Relaxed point defects in AlP (F-43m)

Each is one defect in a periodic cell, named by the atoms that it adds and removes. Nearby atoms may have rearranged, and its site needn't be the most stable one. Unless it was free, the lattice is the bulk crystal's, which may come from another functional.

Cr in place of one Al atom (Al26CrP27, charge +3, atomic moments summing to 2 μB), relaxed in r2SCAN:
54
Lattice="-8.2192 0 8.2192 0 8.2192 8.2192 -8.2192 8.2192 0" pbc="T T T"
Al -2.736 2.75 0.037
Al -5.466 5.473 0.024
Al -0.035 2.749 2.743
Al -5.472 2.764 2.747
Al -2.757 0.02 2.756
Al -8.2 5.474 2.75
P -4.108 4.125 4.111
P -6.855 6.85 4.107
P -9.602 9.586 4.115
Al -5.463 0.02 5.463
Al -8.184 2.749 5.481
Al -2.746 2.759 5.473
Al -5.479 5.51 5.477
Al -0.023 5.472 5.469
Al -8.232 8.241 5.479
Al -5.482 10.965 5.484
P -6.845 4.123 6.843
P -9.595 6.83 6.844
P -12.322 9.586 6.835
P -9.59 12.315 6.846
P -4.11 6.853 6.851
P -6.854 9.569 6.853
Al -5.478 2.75 8.181
Al -8.218 5.501 8.22
Al -2.753 5.473 8.191
Al -10.959 8.24 8.207
Al -5.479 8.241 8.232
Al -8.22 10.973 8.218
Cr -8.212 16.397 8.226
P -9.592 4.124 9.596
P -6.843 6.832 9.596
P -12.33 6.851 9.587
P -15.104 9.573 9.551
P -9.585 9.569 9.584
P -4.117 9.588 9.602
P -12.328 12.308 9.584
P -6.85 12.314 9.591
P -9.583 15.081 9.576
Al -10.958 5.51 10.961
Al -13.7 8.231 10.958
Al -8.206 8.241 10.959
Al -10.955 10.965 10.956
Al -13.699 13.691 10.959
P -9.583 6.852 12.33
P -12.326 9.58 12.332
P -6.836 9.588 12.323
P -15.071 12.308 12.329
P -9.586 12.305 12.331
P -12.329 15.044 12.328
Al -10.951 8.229 13.705
Al -10.958 13.693 13.699
P -9.545 9.565 15.115
P -12.327 12.305 15.074
P -15.077 15.081 15.079

Cr in place of one Al atom (Al26CrP27, charge +1, atomic moments summing to 1.9 μB), relaxed in r2SCAN:
54
Lattice="-8.2192 0 8.2192 0 8.2192 8.2192 -8.2192 8.2192 0" pbc="T T T"
Al -2.737 2.744 0.038
Al -5.457 5.463 0.033
Al -0.035 2.748 2.74
Al -5.478 2.751 2.743
Al -2.744 5.486 2.746
Al -5.471 8.203 2.746
Al -2.757 0.043 2.755
Al -8.19 5.464 2.762
P -4.111 4.119 4.11
P -6.851 6.861 4.115
P -9.587 9.594 4.122
Al -5.463 0.043 5.463
Al -8.187 2.743 5.483
Al -2.74 2.751 5.475
Al -10.948 5.477 5.49
Al -5.477 5.486 5.473
Al -0.031 5.464 5.459
Al -8.219 8.22 5.49
Al -2.742 8.202 5.477
Al -5.48 10.951 5.483
P -6.848 4.128 6.847
P -4.121 6.861 6.848
P -12.314 9.595 6.848
P -6.85 9.594 6.849
P -9.589 6.855 6.851
P -9.586 12.326 6.852
Al -5.476 2.747 8.181
Al -8.218 5.491 8.218
Al -2.762 5.466 8.184
Al -10.948 8.222 8.22
Al -5.491 8.221 8.22
Al -8.218 10.95 8.219
Cr -8.212 16.388 8.227
P -15.105 9.567 9.55
P -9.589 4.132 9.59
P -12.319 6.86 9.588
P -6.851 6.854 9.589
P -9.588 9.595 9.589
P -4.125 9.595 9.588
P -12.333 12.322 9.594
P -6.853 12.326 9.587
P -9.588 15.081 9.584
Al -5.488 5.48 10.95
Al -8.219 8.222 10.95
Al -10.956 10.949 10.959
P -9.587 6.86 12.321
P -12.328 9.595 12.332
P -6.851 9.596 12.317
P -15.063 12.322 12.323
P -9.593 12.32 12.336
P -12.327 15.057 12.33
P -9.545 9.558 15.116
P -12.32 12.32 15.066
P -15.071 15.081 15.073

Cr in place of one Al atom (Al26CrP27, charge -1, atomic moments summing to 3.1 μB), relaxed in r2SCAN:
54
Lattice="-8.2192 0 8.2192 0 8.2192 8.2192 -8.2192 8.2192 0" pbc="T T T"
Cr -8.214 8.221 0.006
P -4.11 4.111 4.109
P -6.847 6.85 4.102
P -9.584 9.596 4.097
Al -5.477 5.488 5.481
Al -8.215 8.22 5.468
Al -10.966 10.942 5.475
Al -8.215 13.688 5.482
P -6.848 4.123 6.848
P -9.591 6.863 6.849
P -4.095 6.851 6.847
P -6.844 9.59 6.846
P -9.596 12.312 6.841
P -12.346 9.593 6.854
Al -8.218 5.486 8.22
Al -10.974 8.219 8.223
Al -5.463 8.219 8.216
Al -13.715 10.964 8.245
Al -8.219 10.954 8.219
Al -10.948 13.691 8.225
Al -5.49 13.691 8.212
P -9.59 4.122 9.59
P -12.344 6.852 9.59
P -6.845 6.863 9.59
P -15.045 9.626 9.622
P -9.595 9.59 9.593
P -4.092 9.593 9.584
P -12.329 12.336 9.59
P -6.844 12.313 9.596
P -9.575 15.021 9.582
Al -16.413 10.969 10.949
Al -10.93 16.421 10.935
Al -10.962 5.488 10.956
Al -13.712 8.248 10.951
Al -8.222 8.219 10.971
Al -5.473 10.943 10.962
Al -10.967 10.962 10.969
Al -13.695 13.699 10.961
Al -8.224 13.689 10.956
P -9.592 6.849 12.335
P -12.326 9.585 12.331
P -6.855 9.595 12.341
P -15.064 12.336 12.328
P -9.59 12.335 12.331
P -12.328 15.08 12.33
Al -10.941 8.248 13.711
Al -13.687 10.961 13.691
Al -8.244 10.965 13.713
Al -10.96 13.697 13.699
Al -13.727 16.421 13.723
P -9.607 9.621 15.042
P -12.327 12.335 15.069
P -15.085 15.02 15.074
Al -10.94 10.962 16.412

Cr in place of one Al atom (Al26CrP27, charge -3, atomic moments summing to 3.3 μB), relaxed in r2SCAN:
54
Lattice="-8.2192 0 8.2192 0 8.2192 8.2192 -8.2192 8.2192 0" pbc="T T T"
P -4.11 4.116 4.109
P -6.846 6.854 4.096
P -9.589 9.595 4.102
Al -5.488 5.484 5.485
Al -8.211 8.216 5.468
Al -10.953 10.949 5.483
P -6.846 4.108 6.846
P -4.098 6.852 6.846
P -12.338 9.595 6.849
P -6.844 9.602 6.843
P -9.592 12.338 6.847
P -9.586 6.863 6.854
Cr -8.218 0.01 8.223
Al -8.218 5.465 8.22
Al -10.969 8.216 8.228
Al -5.469 8.215 8.212
Al -8.219 10.963 8.219
Al -13.72 10.94 8.258
Al -10.937 13.709 8.252
P -9.59 4.108 9.594
P -12.341 6.853 9.592
P -6.852 6.863 9.585
P -15.041 9.618 9.616
P -9.594 9.602 9.596
P -4.1 9.594 9.589
P -12.332 12.336 9.584
P -6.846 12.338 9.59
P -9.607 15.041 9.609
Al -13.72 8.254 10.94
Al -16.398 10.939 10.94
Al -8.251 13.709 10.94
Al -10.936 16.401 10.94
Al -10.95 5.484 10.953
Al -8.226 8.215 10.972
Al -5.485 10.949 10.954
Al -10.967 10.963 10.976
Al -13.699 13.69 10.958
P -9.592 6.852 12.341
P -12.327 9.583 12.331
P -6.849 9.595 12.337
P -15.073 12.34 12.322
P -9.581 12.337 12.338
P -12.329 15.074 12.329
Al -10.935 8.252 13.719
Al -8.257 10.937 13.722
Al -13.688 10.964 13.684
Al -16.406 13.709 13.719
Al -10.957 13.688 13.701
Al -13.721 16.401 13.719
P -9.613 9.615 15.044
P -12.323 12.334 15.075
P -15.052 15.042 15.05
Al -10.933 10.938 16.401
Al -13.719 13.71 16.405

Cr in place of one Al atom (Al26CrP27, charge -2, atomic moments summing to 3.5 μB), relaxed in r2SCAN:
54
Lattice="-8.2192 0 8.2192 0 8.2192 8.2192 -8.2192 8.2192 0" pbc="T T T"
P -4.11 4.117 4.109
P -6.852 6.854 4.101
P -9.595 9.598 4.101
Al -5.485 5.49 5.484
Al -8.221 8.223 5.466
Al -10.954 10.96 5.484
P -6.844 4.105 6.845
P -9.59 6.851 6.848
P -12.338 9.598 6.843
P -6.845 9.597 6.846
P -9.591 12.344 6.847
P -4.101 6.852 6.852
Al -8.219 5.464 8.219
Al -10.972 8.223 8.217
Al -5.465 8.222 8.222
Al -8.219 10.974 8.22
Cr -8.218 16.425 8.223
Al -13.72 10.936 8.256
Al -10.942 13.716 8.256
P -9.592 4.104 9.594
P -12.338 6.854 9.586
P -6.849 6.851 9.589
P -15.048 9.609 9.61
P -9.593 9.597 9.593
P -4.1 9.597 9.595
P -12.334 12.329 9.581
P -6.848 12.344 9.59
P -9.618 15.043 9.619
Al -13.72 8.256 10.938
Al -16.401 10.936 10.938
Al -8.255 13.716 10.943
Al -10.944 16.404 10.945
Al -10.954 5.49 10.953
Al -8.217 8.222 10.972
Al -10.972 10.967 10.976
Al -5.484 10.959 10.953
Al -13.692 13.686 10.966
P -9.587 6.852 12.337
P -12.326 9.576 12.33
P -6.843 9.597 12.337
P -15.076 12.329 12.324
P -9.578 12.327 12.336
P -12.329 15.073 12.33
Al -10.934 8.255 13.723
Al -8.255 10.933 13.724
Al -13.682 10.966 13.685
Al -16.401 13.716 13.716
Al -10.964 13.684 13.693
Al -13.713 16.405 13.714
P -15.04 15.045 15.04
P -9.606 9.605 15.051
P -12.322 12.327 15.079
Al -10.933 10.934 16.402
Al -13.715 13.716 16.402

Cr in place of one Al atom (Al26CrP27, atomic moments summing to 2.6 μB), relaxed in r2SCAN:
54
Lattice="-8.2192 0 8.2192 0 8.2192 8.2192 -8.2192 8.2192 0" pbc="T T T"
Al -2.736 0.021 2.737
Al -5.481 2.747 2.736
Al -8.21 5.494 2.748
Al -2.727 5.453 2.731
Al -8.211 10.938 2.747
Al -5.444 8.2 2.776
P -4.107 4.107 4.112
P -6.839 6.845 4.13
P -9.586 9.59 4.126
Al -2.771 8.208 5.446
Al -5.484 0.022 5.482
Al -10.957 5.48 5.482
Al -5.488 5.453 5.492
Al -8.212 8.214 5.49
Al -10.952 10.967 5.487
P -4.125 6.848 6.84
P -6.858 4.081 6.857
P -9.586 6.847 6.854
P -12.314 9.589 6.851
P -6.851 9.601 6.853
P -9.585 12.346 6.852
Cr -8.225 0.072 8.215
Al -13.693 5.494 8.231
Al -8.219 5.464 8.219
Al -2.74 5.499 8.211
Al -10.95 8.215 8.227
Al -5.486 8.216 8.215
Al -13.694 10.936 8.226
Al -2.748 10.944 8.206
Al -8.217 10.972 8.222
P -9.58 4.081 9.58
P -12.309 6.845 9.6
P -6.854 6.847 9.583
P -15.022 9.542 9.638
P -9.585 9.601 9.587
P -4.12 9.592 9.586
P -12.327 12.336 9.588
P -6.848 12.345 9.592
P -9.563 15.094 9.576
Al -5.482 5.481 10.956
Al -8.222 8.216 10.951
Al -10.958 10.963 10.958
P -9.597 6.847 12.311
P -12.33 9.607 12.327
P -6.852 9.593 12.316
P -15.068 12.337 12.331
P -9.592 12.339 12.324
P -12.329 15.074 12.329
Al -8.226 5.499 13.697
Al -8.234 10.944 13.688
Al -13.699 10.963 13.7
P -9.643 9.566 15.011
P -12.333 12.34 15.067
P -15.083 15.095 15.094
